Relaxed crystal structures

HfMn3 (P3m1), no spin, relaxed in r2SCAN:
{"group": "P3m1", "cell": {"a": 4.776, "c": 7.885}, "sites": [["Hf", "1a", 0, 0, 0], ["Hf", "1a", 0, 0, 0.3818], ["Hf", "1b", "1/3", "2/3", 0.5154], ["Mn", "1b", "1/3", "2/3", 0.8649], ["Mn", "1c", "2/3", "1/3", 0.45], ["Mn", "1c", "2/3", "1/3", 0.9537], ["Mn", "3d", 0.4938, 0.5062, 0.1894], ["Mn", "3d", 0.8366, 0.1634, 0.7043]]}

Fe5Ge2 (R-3m), relaxed in r2SCAN:
{"group": "R-3m", "cell": {"a": 4.096, "c": 17.932}, "sites": [["Fe", "3a", 0, 0, 0], ["Fe", "6c", 0, 0, 0.1359], ["Fe", "6c", 0, 0, 0.4268], ["Ge", "6c", 0, 0, 0.2741]]}
